Relaxed structures: Fm-3m GdSb(100) on P-3m1 SrMg2N2(0001)

3 cells of GdSb(100) on 5 of SrMg2N2(0001), with [001] along [1-100]; the film is strained by +0.2% and −3.6% in the plane and +0.6% along its normal. The learned potential PET-MAD placed the film on the substrate, for up to three pairs of terminations. DFT then relaxed up to 6 Å on each side of the interface, with the rest of the substrate held and the rest of the film rigid, and the same atoms of each slab alone.

The interface (12 Gd, 30 Mg, 30 N, 12 Sb and 15 Sr atoms), relaxed in r2SCAN+rVV10:
99
Lattice="0 6.24 0 -9.0067 -3.12 0 0 0 43.2" pbc="T T F"
Mg -7.206 -2.079 6.781
Mg -5.405 1.041 6.781
Mg -1.802 1.041 6.781
Mg -3.603 4.161 6.781
Mg -0.001 4.161 6.781
N -5.404 -1.041 7.365
N -7.206 2.079 7.365
N -3.603 2.079 7.365
N 0 2.079 7.365
N -1.802 5.199 7.365
Sr -8.998 -3.114 9.135
Sr -7.196 0.006 9.135
Sr -3.594 0.006 9.135
Sr -5.395 3.126 9.135
Sr -1.792 3.126 9.135
N -7.203 -2.08 10.926
N -9.005 1.04 10.926
N -5.402 1.04 10.926
N -1.799 1.04 10.926
N -3.601 4.16 10.926
Mg -5.404 -1.04 11.475
Mg -7.205 2.08 11.475
Mg -3.603 2.08 11.475
Mg 0 2.08 11.475
Mg -1.801 5.2 11.475
Mg -7.205 -2.08 13.129
Mg -5.404 1.04 13.129
Mg -1.801 1.04 13.129
Mg -3.603 4.16 13.129
Mg 0 4.16 13.129
N -5.404 -1.04 13.691
N -7.205 2.08 13.691
N -3.603 2.08 13.691
N 0 2.08 13.691
N -1.801 5.2 13.691
Sr -7.205 0 15.469
Sr -3.603 0 15.469
Sr 0 0 15.469
Sr -5.404 3.12 15.469
Sr -1.801 3.12 15.469
N -7.205 -2.08 17.248
N -5.404 1.04 17.248
N -1.801 1.04 17.248
N -3.603 4.16 17.248
N 0 4.16 17.248
Mg -5.404 -1.04 17.809
Mg -7.205 2.08 17.809
Mg -3.603 2.08 17.809
Mg 0 2.08 17.809
Mg -1.801 5.2 17.809
Mg -7.215 -2.065 19.465
Mg -5.409 1.027 19.464
Mg -1.792 1.055 19.465
Mg -3.598 4.147 19.464
Mg 0 4.158 19.494
N -7.169 2.091 20.014
N 0 2.096 19.995
N -1.838 5.211 20.014
N -5.385 -1.06 20.062
N -3.622 2.06 20.062
Sr -3.529 0.002 21.769
Sr 0 0.022 21.766
Sr -5.478 3.122 21.769
Sr -7.202 -0.002 21.854
Sr -1.805 3.118 21.856
N 0 4.197 23.253
N -7.205 -2.099 23.37
N -1.802 1.022 23.372
Mg 0.001 2.206 24.129
Mg -7.399 2.161 24.235
Mg -1.608 5.281 24.237
N -5.569 0.94 24.332
N -3.44 4.061 24.331
Mg -5.485 -1.278 24.41
Mg -3.523 1.843 24.411
Gd -5.897 0.897 26.655
Gd -3.115 4.021 26.656
Sb -0.004 3.951 26.741
Sb -2.936 0.879 27.034
Sb -6.076 3.998 27.032
Gd -0.002 0.811 27.277
Sb -6.019 0.881 30.095
Gd -3.043 0.877 30.128
Gd -5.971 3.999 30.128
Sb -2.995 3.998 30.095
Gd -0.003 3.981 30.106
Sb -0.004 0.862 30.216
Sb -3.006 0.876 33.213
Sb -6.008 3.996 33.213
Sb -0.003 3.996 33.213
Gd -6.008 0.873 33.297
Gd -0.004 0.873 33.297
Gd -3.006 3.993 33.297
Gd -3.008 0.873 36.208
Gd -6.011 3.993 36.208
Gd -0.006 3.993 36.208
Sb -6.009 0.875 36.479
Sb -0.005 0.875 36.479
Sb -3.007 3.995 36.479

The strained slab of Fm-3m GdSb(100) alone (12 Gd and 12 Sb atoms), relaxed in r2SCAN+rVV10:
24
Lattice="0 6.24 0 -9.0067 -3.12 0 0 0 23.04" pbc="T T F"
Sb -3.01 0.872 6.716
Sb -6.012 3.992 6.716
Sb -0.007 3.992 6.716
Gd -6.012 0.872 6.959
Gd -0.007 0.872 6.959
Gd -3.01 3.991 6.959
Gd -3.01 0.871 9.901
Gd -6.012 3.991 9.901
Gd -0.007 3.991 9.901
Sb -6.012 0.871 9.996
Sb -0.007 0.871 9.996
Sb -3.01 3.991 9.996
Sb -3.01 0.87 13.024
Sb -6.012 3.99 13.024
Sb -0.007 3.99 13.024
Gd -6.012 0.868 13.109
Gd -0.008 0.868 13.109
Gd -3.01 3.988 13.109
Gd -3.013 0.868 16.019
Gd -6.015 3.988 16.019
Gd -0.01 3.988 16.019
Sb -6.013 0.87 16.29
Sb -0.009 0.87 16.29
Sb -3.011 3.99 16.29
